Relaxed structures from a DFT study of these cases:
- an O vacancy with added 2 H near the interface of amorphous Al2O3 on amorphous InGaZn4O7
- an O vacancy near the interface of amorphous Al2O3 on amorphous InGaZn4O7

They can include metastable forms and reference structures, such as a clean host or a free molecule. Learned potentials proposed many of the starting structures, and made any amorphous part.

A periodic cell (Al52Ga11H2In11O154Zn44), relaxed in r2SCAN:
274
Lattice="11 0 0 0 11 0 0 0 25.5228" pbc="T T T"
Al 3.631 1.359 0.046
Zn 3.571 4.4 0.05
Zn 0.554 1.325 0.203
O 5.521 3.89 0.172
O 8.568 7.753 0.178
Al 10.692 4.575 0.352
Zn 2.248 6.981 0.392
Zn 10.522 7.904 0.437
Zn 5.092 8.642 0.384
Ga 6.656 0.506 0.521
O 7.019 9.737 0.583
In 7.57 5.816 0.667
O 3.215 8.851 0.8
Zn 8.615 2.314 1.433
O 2.984 5.6 1.441
O 6.008 7.198 1.432
O 3.943 1.879 1.705
O 10.414 1.551 1.824
O 6.874 1.368 2.129
O 7.747 3.991 2.06
O 10.843 4.466 2.141
O 0.868 7.6 2.081
In 7.737 8.45 2.122
In 5.689 3.196 2.274
Zn 4.455 6.519 2.38
Zn 1.343 5.694 2.577
O 8.693 6.598 2.571
Zn 2.35 8.899 2.633
Zn 10.691 10.886 2.785
Ga 3.023 0.946 3.033
O 9.522 9.352 2.954
O 1.645 10.675 3.019
Zn 0.309 2.768 3.162
O 4.841 4.873 3.319
Zn 10.455 7.657 3.501
In 8.912 4.811 3.647
O 3.774 7.897 3.62
O 6.93 9.581 3.648
O 2.134 2.42 3.794
O 4.378 10.97 3.793
Zn 6.284 0.623 3.853
O 5.473 2.514 4.361
O 1.922 5.45 4.442
Zn 5.251 8.935 4.435
Ga 8.618 10.007 4.604
O 10.158 3.346 4.694
In 3.397 3.829 4.657
O 10.241 0.159 4.776
Zn 5.695 5.744 4.831
O 0.889 8.349 4.821
O 9.925 6.287 5.041
Zn 2.577 7.285 5.061
Zn 0.963 10.293 5.194
O 7.524 5.013 5.272
O 7.638 0.429 5.363
O 6.302 7.377 5.565
Zn 4.24 0.491 5.666
In 0.343 4.802 5.736
O 8.874 8.621 5.799
Zn 9.382 1.58 5.894
Ga 8.073 6.849 5.911
O 2.389 0.215 6.145
O 4.61 4.649 6.092
In 6.403 3.231 6.175
O 5.03 9.747 6.189
O 1.799 3.559 6.619
In 10.712 7.904 6.567
O 3.209 7.72 6.824
Zn 6.595 10.794 6.906
O 5.339 1.451 6.974
Zn 1.464 1.626 6.979
O 8.16 2.482 7.136
Zn 5.295 8.152 7.245
O 0.525 6.131 7.426
O 0.697 9.488 7.406
Zn 2.745 9.588 7.382
O 10.645 1.49 7.551
O 8.681 6.854 7.73
Zn 4.639 5.106 7.976
O 6.202 4.027 8.219
Zn 2.302 6.757 8.197
O 6.705 9.599 8.425
Zn 4.177 1.154 8.497
Zn 9.665 2.866 8.548
Ga 1.939 3.809 8.483
O 5.548 6.753 8.529
Zn 10.924 10.823 8.558
O 2.491 2.069 8.796
Zn 6.982 2.341 8.771
Zn 7.252 5.613 8.851
Zn 10.183 5.7 8.932
O 3.79 10.275 8.884
O 3.064 5.102 9.093
In 8.301 8.478 9.129
O 0.354 3.97 9.385
O 8.729 4.456 9.371
O 9.424 10.137 9.675
O 5.645 1.352 9.809
O 2.314 7.67 9.835
O 8.523 2.04 10.093
Zn 5.677 10.226 10.063
O 1.054 10.928 10.137
O 10.377 7.13 10.227
O 7.474 7.076 10.428
Zn 5.465 7.296 10.377
In 2.759 9.563 10.61
Ga 8.52 0.371 10.844
In 1.994 1.667 10.863
Ga 1.02 7.229 11.037
Ga 8.367 3.656 11.147
Zn 3.431 5.075 11.208
O 4.711 8.868 11.231
Ga 5.282 2.409 11.276
O 3.595 3.138 11.306
Zn 0.349 4.404 11.342
O 6.529 3.796 11.432
Zn 10.733 9.969 11.358
O 7.108 10.418 11.406
Zn 8.935 6.964 11.738
O 9.555 4.947 11.832
O 3.1 0.202 11.858
O 4.906 6.131 11.91
O 1.665 5.746 12.03
O 1.139 8.788 11.993
O 0.702 2.685 12.13
O 9.773 0.441 12.18
H 5.322 1.234 12.426
O 9.378 8.682 12.612
Zn 6.449 5.336 12.754
O 8.503 2.701 12.968
Zn 4.73 7.846 12.964
Zn 7.731 9.605 13.046
Ga 10.218 1.982 13.137
Al 3.937 0.439 13.319
O 8.007 6.272 13.601
Zn 0.001 8.624 13.656
Zn 9.662 5.282 13.783
O 3.001 7.524 13.849
Al 1.985 6.062 13.983
Zn 1.656 2.749 14.087
O 6.316 8.339 14.107
H 5.982 1.695 14.205
O 3.361 1.772 14.187
Zn 4.469 3.317 14.181
O 2.817 4.456 14.197
O 0.2 6.718 14.178
Ga 7.253 2.561 14.316
O 4.208 9.998 14.338
O 0.325 1.269 14.371
O 10.625 3.795 14.404
O 6.24 4.227 14.383
O 7.277 10.593 14.682
O 1.258 9.631 14.808
Al 2.858 8.889 14.935
Al 7.579 7.352 14.969
Al 5.787 9.802 15.274
Al 0.426 0.028 15.538
O 9.059 7.887 15.83
O 8.048 1.911 15.879
O 1.765 5.97 15.912
Al 8.187 0.186 16.03
O 4.364 5.769 16.031
Al 0.173 6.764 16
O 9.789 10.461 15.987
Al 10.865 3.868 16.123
Al 2.984 4.506 16.142
Al 5.925 4.859 16.105
O 1.583 3.272 16.242
O 4.651 3.322 16.223
O 6.876 6.422 16.274
O 5.365 0.197 16.569
O 10.111 5.485 16.585
O 3.19 8.404 16.586
O 6.287 8.898 16.722
O 1.012 0.554 17.028
O 7.444 4.189 16.98
Al 9.773 8.995 16.978
Al 4.909 1.824 17.129
O 0.365 8.208 17.058
O 9.989 2.965 17.284
Al 1.682 2.028 17.521
Al 8.578 5.418 17.549
Al 3.578 6.537 17.461
Al 8.077 2.605 17.561
Al 6.46 7.49 17.834
Al 1.943 8.673 17.834
O 7.767 10.935 17.756
O 3.348 1.566 17.95
O 3.074 4.79 17.935
Al 6.091 10.249 17.992
O 6.252 2.349 18.228
O 5.08 6.558 18.474
O 7.824 6.633 18.607
O 2.464 7.235 18.65
O 9.542 9.426 18.69
O 2.243 10.055 18.847
O 1.175 2.946 18.944
O 8.882 1.887 19.063
Al 10.279 3.1 19.108
O 9.184 4.574 19.103
O 6.022 8.834 19.119
Al 8.972 0.127 19.245
O 5.113 0.145 19.337
Al 3.354 0.365 19.255
Al 2.546 4.204 19.489
Al 5.791 3.103 19.736
O 3.99 3.13 20.105
O 6.495 4.699 20.08
O 1.161 5.309 20.075
Al 5.228 5.93 20.119
Al 10.043 8.495 20.086
Al 8.22 5.628 20.173
O 0.768 8.418 20.17
O 10.71 0.255 20.285
Al 2.051 6.976 20.353
Al 1.214 10.154 20.437
O 9.401 6.976 20.499
Al 5.067 8.648 20.598
O 7.789 10.826 20.573
O 3.595 5.592 20.652
O 2.482 0.431 20.805
Al 6.131 0.348 20.866
O 10.569 3.043 20.945
O 3.337 8.346 21.004
O 5.937 2.071 21.164
O 5.879 7.162 21.221
Al 0.599 4.38 21.434
Al 10.767 1.441 21.677
O 9.541 9.188 21.658
O 5.325 9.996 21.678
Al 4.284 2.639 21.851
O 8.382 5.556 22.047
O 2.212 3.769 22.052
O 1.851 6.646 22.157
Al 9.051 7.301 22.213
Al 8.432 10.495 22.241
O 0.981 10.069 22.381
O 9.258 1.143 22.538
Al 3.303 5.341 22.525
Al 2.376 0.326 22.597
O 3.987 1.157 22.784
O 4.736 4.092 22.818
Al 2.994 8.077 22.773
O 1.089 1.622 22.943
O 6.864 0.322 23.02
O 10.803 4.816 22.974
O 7.652 7.944 23.023
Al 5.993 7.223 23.107
O 4.227 6.831 23.185
O 10.456 7.5 23.301
O 7.566 3.381 23.406
Al 8.971 4.581 23.352
Al 10.641 9.316 23.391
Al 5.092 10.575 23.401
O 3.282 9.853 23.509
Al 7.919 1.665 23.567
Al 0.837 6.358 23.676
Al 1.66 3.266 23.78
O 8.99 9.955 23.91
Al 6.053 4.218 24.01
O 2.29 5.094 24.1
O 5.77 8.871 24.107
O 6.551 5.88 24.224
O 1.953 7.873 24.246
Al 7.718 8.9 24.565
O 3.043 2.745 24.755
Al 2.135 9.579 25.027
O 5.06 0.419 25.099
O 0.41 3.158 25.114
O 9.084 4.729 25.134
O 0.312 9.548 25.108
O 8.03 1.482 25.292
O 0.351 6.142 25.438
O 2.186 0.332 25.509

A periodic cell (Al52Ga11H2In11O154Zn44, charge +4), relaxed in r2SCAN:
274
Lattice="11 0 0 0 11 0 0 0 25.5228" pbc="T T T"
O 2.188 0.321 0.01
Al 3.625 1.356 0.02
Zn 3.572 4.386 0.04
Zn 0.554 1.329 0.176
O 5.527 3.927 0.159
O 8.557 7.763 0.188
Zn 2.324 6.912 0.274
Al 10.689 4.595 0.355
Zn 10.528 7.909 0.415
Zn 5.095 8.652 0.375
Ga 6.652 0.509 0.477
In 7.547 5.842 0.641
O 6.993 9.735 0.595
O 3.205 8.815 0.766
Zn 8.612 2.347 1.359
O 3.003 5.599 1.445
O 6.017 7.215 1.456
O 3.945 1.906 1.676
O 10.413 1.591 1.821
O 7.746 4.016 2.049
O 6.875 1.387 2.084
O 0.845 7.628 2.11
In 7.736 8.479 2.144
In 5.691 3.212 2.216
O 10.845 4.5 2.162
Zn 4.461 6.525 2.38
Zn 1.361 5.745 2.555
O 8.724 6.657 2.624
Zn 2.344 8.898 2.568
Zn 10.642 10.928 2.76
Ga 3.036 0.979 2.99
O 9.505 9.393 3.038
O 1.642 10.704 3.002
Zn 0.34 2.796 3.152
O 4.87 4.885 3.358
Zn 10.455 7.688 3.492
In 8.961 4.832 3.594
O 3.772 7.916 3.612
Zn 6.302 0.565 3.749
O 6.945 9.592 3.727
O 2.158 2.425 3.836
O 4.362 10.961 3.775
O 5.406 2.444 4.291
Zn 5.195 9.001 4.393
O 1.961 5.49 4.454
O 10.203 3.398 4.727
In 3.431 3.871 4.659
Ga 8.662 10.042 4.686
O 10.289 0.202 4.816
Zn 5.776 5.765 4.816
O 0.949 8.45 4.855
Zn 1.108 10.413 4.99
O 9.935 6.392 5.097
Zn 2.607 7.333 5.073
O 7.572 4.976 5.234
O 7.658 0.515 5.37
Zn 4.251 0.58 5.62
O 6.385 7.377 5.59
In 0.372 4.886 5.734
Zn 9.428 1.671 5.868
In 6.489 3.138 5.929
Ga 8.16 6.85 5.919
O 8.892 8.728 6.013
O 4.793 4.531 6.142
O 2.404 0.255 6.201
O 4.947 9.778 6.191
O 1.834 3.614 6.631
In 10.822 8.034 6.573
Zn 6.568 10.777 6.822
Zn 1.445 1.71 6.902
O 3.279 7.694 6.856
O 5.397 1.499 6.995
O 8.139 2.646 7.125
Zn 5.316 8.118 7.167
O 0.582 6.201 7.446
Zn 2.875 9.621 7.364
O 10.651 1.524 7.552
O 8.638 6.76 7.766
O 0.895 9.314 7.761
Zn 4.664 5.125 7.944
Zn 2.294 6.944 8.31
O 6.61 9.649 8.392
Zn 4.198 1.191 8.492
Ga 1.96 3.907 8.469
O 5.618 6.745 8.509
Zn 0.006 10.841 8.517
Zn 6.969 2.217 8.606
Zn 9.703 2.891 8.579
O 2.61 2.218 8.901
O 5.924 3.959 8.93
Zn 7.278 5.579 8.942
Zn 10.21 5.758 8.867
In 8.229 8.514 8.913
O 3.802 10.339 9.001
O 3.08 5.197 9.108
O 0.394 3.972 9.411
O 8.794 4.481 9.415
O 9.422 10.098 9.548
O 5.635 1.435 9.888
O 8.515 2.039 10.043
Zn 5.627 10.316 10.037
O 2.639 7.702 10.051
O 0.997 0.079 10.191
O 10.566 7.063 10.264
Zn 5.574 7.195 10.353
O 7.532 7.177 10.386
Ga 5.395 3.15 10.567
Ga 8.459 0.331 10.686
In 2.633 9.772 10.681
In 2.006 1.825 10.866
Zn 3.419 5.308 11.134
Ga 1.18 7.263 11.082
Ga 8.441 3.671 11.168
Zn 10.627 9.783 11.204
Zn 0.308 4.534 11.294
O 7.113 10.322 11.303
O 3.848 3.401 11.557
O 6.679 4.022 11.555
Zn 9.006 6.983 11.629
O 4.561 9.516 11.718
O 9.564 5.018 11.932
O 4.948 6.319 11.92
O 1.118 8.841 11.997
O 9.671 0.216 12.081
O 0.628 2.779 12.141
O 1.709 5.756 12.096
O 2.856 0.511 12.161
O 9.381 8.601 12.649
O 8.563 2.565 12.828
Zn 6.499 5.461 12.825
Ga 10.204 1.724 12.867
Al 4.3 10.903 12.853
Zn 4.75 7.952 13.016
Zn 7.769 9.661 13.014
O 5.255 1.368 13.233
Zn 4.593 3.263 13.546
H 6.091 1.149 13.691
O 7.952 6.335 13.697
Zn 10.989 8.588 13.688
Zn 9.727 5.589 13.819
O 3.036 7.518 13.865
Zn 1.407 2.864 14.027
Al 2.087 6.031 13.992
O 2.752 4.262 14.131
O 6.334 8.456 14.087
O 0.242 1.35 14.315
O 0.32 6.647 14.309
O 6.368 4.051 14.429
O 4.168 10.015 14.405
Ga 8.085 3.192 14.513
O 7.163 10.761 14.583
O 9.853 3.884 14.725
O 1.226 9.643 14.756
Al 2.837 8.915 14.947
Al 7.566 7.49 15.007
Al 5.77 9.844 15.301
H 3.58 1.815 15.384
Al 0.362 0.027 15.457
O 4.072 2.576 15.73
O 9.09 7.84 15.837
O 7.938 1.959 15.858
O 2.013 5.939 15.941
O 9.717 10.457 15.886
Al 8.127 0.233 15.97
Al 6.163 4.944 16.021
O 4.447 5.242 16.039
Al 2.942 4.244 16.07
Al 0.398 6.712 16.149
O 1.373 3.229 16.159
O 6.667 6.583 16.178
Al 10.681 3.838 16.27
O 5.307 0.133 16.603
O 3.224 8.373 16.555
O 6.532 8.995 16.694
O 10.331 5.505 16.839
O 0.989 0.535 16.926
O 7.643 4.295 16.875
Al 9.796 8.997 16.939
O 0.426 8.248 17.034
Al 4.806 1.689 17.207
O 9.886 2.86 17.4
Al 3.51 6.29 17.388
Al 1.555 1.992 17.561
Al 8.002 2.578 17.592
O 7.746 0.138 17.734
Al 8.738 5.447 17.7
Al 6.395 7.511 17.788
O 3.037 4.535 17.878
Al 2.022 8.632 17.853
O 3.237 1.552 17.988
O 6.088 2.597 18.042
Al 6.137 10.282 18.012
O 5.022 6.493 18.367
O 7.767 6.636 18.546
O 2.415 7.091 18.565
O 9.486 9.466 18.628
O 2.288 10.035 18.836
O 1.062 2.918 18.954
O 5.856 8.836 19.027
O 8.691 1.963 19.206
Al 10.175 3.075 19.233
O 9.168 4.599 19.214
Al 8.944 0.181 19.265
O 5.157 0.279 19.288
Al 3.359 0.361 19.299
Al 2.489 4.135 19.509
Al 5.726 3.136 19.708
Al 9.993 8.525 20.039
O 3.94 3.09 20.114
O 6.445 4.722 20.051
O 1.115 5.269 20.052
Al 5.17 5.947 20.056
O 0.73 8.41 20.076
O 10.68 0.285 20.227
Al 8.126 5.657 20.222
Al 2.007 6.929 20.306
Al 1.189 10.141 20.412
O 9.292 7.031 20.46
O 7.748 10.759 20.54
O 3.551 5.571 20.6
Al 4.999 8.651 20.57
O 2.439 0.432 20.797
Al 6.139 0.383 20.915
O 3.273 8.328 20.944
O 10.542 3.031 21.018
O 5.946 2.118 21.131
O 5.85 7.176 21.151
Al 0.567 4.393 21.456
O 9.551 9.205 21.638
O 5.248 10.015 21.619
Al 10.762 1.41 21.702
Al 4.289 2.643 21.858
O 2.179 3.782 22.054
O 8.361 5.587 22.059
O 1.808 6.631 22.122
Al 9.028 7.333 22.195
Al 8.402 10.463 22.224
O 0.941 10.085 22.338
O 9.228 1.109 22.503
Al 3.28 5.345 22.504
Al 2.355 0.327 22.586
Al 2.945 8.08 22.725
O 3.979 1.153 22.757
O 4.72 4.11 22.802
O 6.818 0.34 22.932
O 1.077 1.613 22.97
O 10.78 4.843 22.989
O 7.617 7.986 22.98
O 4.201 6.855 23.125
Al 5.966 7.246 23.07
O 10.421 7.514 23.297
O 7.556 3.4 23.39
Al 8.957 4.601 23.358
Al 10.614 9.332 23.378
Al 5.052 10.569 23.374
Al 7.895 1.675 23.511
O 3.244 9.857 23.479
Al 0.799 6.372 23.658
Al 1.651 3.272 23.782
O 8.954 9.957 23.9
Al 6.046 4.246 23.983
O 2.293 5.118 24.102
O 5.747 8.89 24.088
O 6.526 5.916 24.203
O 1.919 7.882 24.204
Al 7.698 8.895 24.56
O 3.045 2.745 24.73
Al 2.119 9.574 25.012
O 5.053 0.419 25.07
O 0.414 3.176 25.128
O 9.073 4.742 25.146
O 0.295 9.565 25.091
O 8.017 1.48 25.24
O 0.36 6.159 25.444

A periodic cell (Al52Ga11H2In11O154Zn44), relaxed in r2SCAN:
274
Lattice="11 0 0 0 11 0 0 0 25.5228" pbc="T T T"
Al 3.626 1.343 0.012
Zn 3.549 4.383 0.05
Zn 0.554 1.318 0.209
O 5.498 3.881 0.151
O 8.566 7.754 0.169
Al 10.691 4.565 0.35
Zn 2.239 6.971 0.404
Zn 10.516 7.89 0.45
Zn 5.091 8.62 0.385
Ga 6.647 0.496 0.494
O 7.015 9.726 0.584
In 7.568 5.815 0.671
O 3.21 8.846 0.784
Zn 8.594 2.322 1.414
O 2.993 5.588 1.449
O 5.998 7.194 1.446
O 3.929 1.87 1.668
O 10.394 1.55 1.801
O 7.707 3.99 2.049
O 6.855 1.364 2.097
O 10.849 4.46 2.137
O 0.867 7.592 2.088
In 7.731 8.444 2.142
In 5.653 3.193 2.252
Zn 4.464 6.484 2.418
O 8.693 6.588 2.539
Zn 1.356 5.673 2.604
Zn 2.361 8.894 2.617
Zn 10.642 10.894 2.764
Ga 3.025 0.962 3.015
O 9.511 9.338 3.001
O 1.631 10.681 2.983
Zn 0.303 2.765 3.167
O 4.832 4.849 3.401
Zn 10.477 7.659 3.523
In 8.905 4.818 3.631
O 3.765 7.888 3.623
O 6.938 9.574 3.7
Zn 6.287 0.546 3.777
O 2.129 2.41 3.808
O 4.353 10.926 3.762
O 5.395 2.402 4.315
Zn 5.203 8.963 4.427
O 1.919 5.465 4.487
O 10.134 3.341 4.701
Ga 8.646 10.021 4.661
O 10.266 0.165 4.787
In 3.373 3.832 4.753
O 0.926 8.421 4.842
Zn 5.718 5.741 4.887
Zn 1.083 10.386 5.02
O 9.878 6.367 5.066
Zn 2.58 7.296 5.088
O 7.532 4.984 5.272
O 7.647 0.482 5.376
Zn 4.271 0.588 5.625
O 6.332 7.384 5.599
In 0.304 4.832 5.765
Zn 9.415 1.648 5.863
In 6.492 3.121 5.948
Ga 8.112 6.867 5.975
O 8.863 8.702 5.954
O 2.413 0.263 6.143
O 4.786 4.497 6.201
O 4.952 9.783 6.191
O 1.847 3.586 6.642
In 10.766 8.047 6.588
Zn 1.445 1.672 6.93
O 3.274 7.677 6.854
Zn 6.581 10.753 6.868
O 5.423 1.488 7.031
O 8.133 2.611 7.152
Zn 5.319 8.123 7.208
Zn 2.868 9.618 7.323
O 0.506 6.21 7.426
O 10.635 1.502 7.541
O 0.883 9.384 7.651
O 8.546 6.829 7.84
Zn 4.619 5.055 8.017
Zn 2.233 6.811 8.211
O 6.565 9.591 8.415
Zn 4.208 1.208 8.516
Zn 9.673 2.909 8.548
Ga 1.919 3.838 8.506
Zn 10.987 10.834 8.521
Zn 6.947 2.222 8.641
O 5.528 6.726 8.568
Zn 10.122 5.749 8.847
O 2.574 2.16 8.941
O 3.783 10.358 8.92
O 5.868 3.924 9.029
Zn 7.158 5.633 9.063
O 3.027 5.124 9.181
In 8.108 8.489 9.173
O 0.31 3.981 9.367
O 8.696 4.489 9.393
O 9.424 10.088 9.573
O 5.645 1.396 9.949
O 2.595 7.659 9.911
O 8.512 2.05 10.074
Zn 5.61 10.302 10.113
O 1.033 0.017 10.181
O 10.61 7.087 10.187
Zn 4.711 7.392 10.154
O 7.527 7.012 10.601
In 2.71 9.711 10.618
Ga 8.507 0.341 10.713
Ga 5.405 3.103 10.668
In 2.1 1.706 10.955
Ga 1.211 7.202 11.04
Ga 8.436 3.686 11.153
Zn 10.688 9.86 11.206
Zn 0.343 4.409 11.294
Zn 3.379 5.061 11.332
O 4.629 8.981 11.26
O 7.19 10.249 11.262
O 3.813 3.166 11.627
O 6.689 4.01 11.646
Zn 9.214 6.996 11.604
O 4.801 6.261 11.804
O 9.604 5.01 11.86
O 1.17 8.797 11.954
O 2.984 0.211 12.092
O 9.718 0.304 12.103
O 0.686 2.686 12.127
O 1.657 5.716 12.102
Zn 6.669 5.943 12.105
O 9.425 8.647 12.604
O 8.603 2.702 12.937
Zn 4.691 7.935 12.939
Ga 10.212 1.816 12.963
Zn 7.744 9.576 12.983
H 5.823 1.947 13.609
Zn 0.079 8.657 13.594
O 7.941 6.233 13.685
Al 2.947 0.056 13.803
Zn 4.269 2.983 13.798
Zn 9.681 5.374 13.788
O 2.984 7.458 13.886
Al 1.972 5.993 14.029
O 6.322 8.375 14.05
Ga 7.215 2.564 14.15
Zn 1.481 2.861 14.157
O 2.856 4.402 14.183
H 7.162 5.012 14.154
O 0.245 6.843 14.236
O 0.166 1.324 14.39
O 3.039 1.627 14.434
O 4.136 9.875 14.444
O 10.802 4.061 14.478
O 6.529 4.298 14.482
O 7.246 10.664 14.57
O 1.565 9.95 14.652
Al 7.512 7.393 15.008
Al 2.913 8.722 15.065
Al 5.777 9.85 15.214
Al 0.396 0.1 15.553
O 7.908 1.937 15.784
O 8.989 7.915 15.843
Al 8.167 0.214 15.938
O 1.769 5.907 15.932
O 9.776 10.451 15.881
O 4.701 3.261 16.015
O 4.36 5.722 16.047
Al 0.22 6.779 16.036
Al 3.076 4.401 16.098
Al 5.924 4.833 16.127
Al 10.912 3.981 16.204
O 1.583 3.271 16.28
O 6.797 6.441 16.277
O 5.373 0.208 16.512
O 10.142 5.574 16.708
O 3.157 8.297 16.701
O 6.286 8.914 16.66
O 0.394 8.314 16.946
Al 9.739 9.021 16.941
Al 4.891 1.828 17.041
O 0.913 0.572 17.074
O 7.434 4.229 17.051
O 9.931 3.022 17.244
Al 1.672 2.018 17.53
Al 8.036 2.609 17.501
Al 3.537 6.458 17.472
Al 8.598 5.416 17.625
O 7.786 10.948 17.675
Al 6.423 7.49 17.811
O 3.346 1.555 17.9
O 3.135 4.678 17.927
Al 6.099 10.262 17.943
Al 1.895 8.614 17.952
O 6.205 2.359 18.166
O 5.031 6.582 18.488
O 7.782 6.634 18.621
O 2.368 7.101 18.643
O 9.532 9.428 18.653
O 2.28 10.06 18.824
O 1.141 2.926 18.94
O 8.851 1.888 19.009
Al 10.241 3.095 19.104
O 6.014 8.846 19.07
Al 8.973 0.133 19.212
Al 3.379 0.381 19.241
O 9.184 4.584 19.158
O 5.135 0.156 19.304
Al 2.537 4.161 19.495
Al 5.769 3.081 19.701
O 0.765 8.436 20.046
O 3.969 3.075 20.103
O 6.466 4.677 20.067
O 1.144 5.267 20.072
Al 5.209 5.914 20.112
Al 10.027 8.501 20.06
O 10.701 0.258 20.249
Al 8.186 5.636 20.197
Al 2.045 6.912 20.358
Al 1.212 10.168 20.406
O 9.393 6.981 20.487
O 7.794 10.809 20.535
O 3.578 5.555 20.643
Al 5.062 8.628 20.555
O 2.481 0.434 20.78
Al 6.139 0.33 20.855
O 10.54 3.021 20.937
O 3.329 8.306 20.961
O 5.95 2.058 21.133
O 5.883 7.152 21.192
Al 0.57 4.354 21.433
O 9.551 9.188 21.636
O 5.314 9.973 21.642
Al 10.758 1.425 21.664
Al 4.307 2.611 21.844
O 2.186 3.758 22.042
O 8.365 5.565 22.048
O 1.832 6.641 22.144
Al 9.05 7.303 22.204
Al 8.429 10.479 22.22
O 0.978 10.049 22.336
O 9.246 1.127 22.512
Al 3.295 5.313 22.521
Al 2.372 0.312 22.577
Al 2.989 8.059 22.75
O 3.993 1.13 22.759
O 4.732 4.075 22.798
O 1.082 1.601 22.92
O 6.854 0.308 22.971
O 10.781 4.814 22.962
O 7.646 7.955 23
O 4.226 6.813 23.148
Al 5.991 7.218 23.09
O 10.455 7.495 23.284
O 7.555 3.377 23.386
Al 8.955 4.581 23.353
Al 10.64 9.309 23.381
Al 5.085 10.548 23.377
Al 7.906 1.657 23.538
O 3.274 9.83 23.473
Al 0.832 6.349 23.674
Al 1.653 3.248 23.767
O 8.986 9.948 23.89
Al 6.043 4.216 24.001
O 2.282 5.083 24.086
O 5.762 8.859 24.097
O 6.548 5.878 24.21
O 1.962 7.85 24.235
Al 7.718 8.893 24.561
O 3.047 2.733 24.72
Al 2.134 9.56 25.008
O 5.056 0.401 25.066
O 0.412 3.15 25.1
O 9.08 4.718 25.131
O 0.312 9.527 25.086
O 8.015 1.474 25.262
O 0.348 6.135 25.431
O 2.18 0.32 25.459
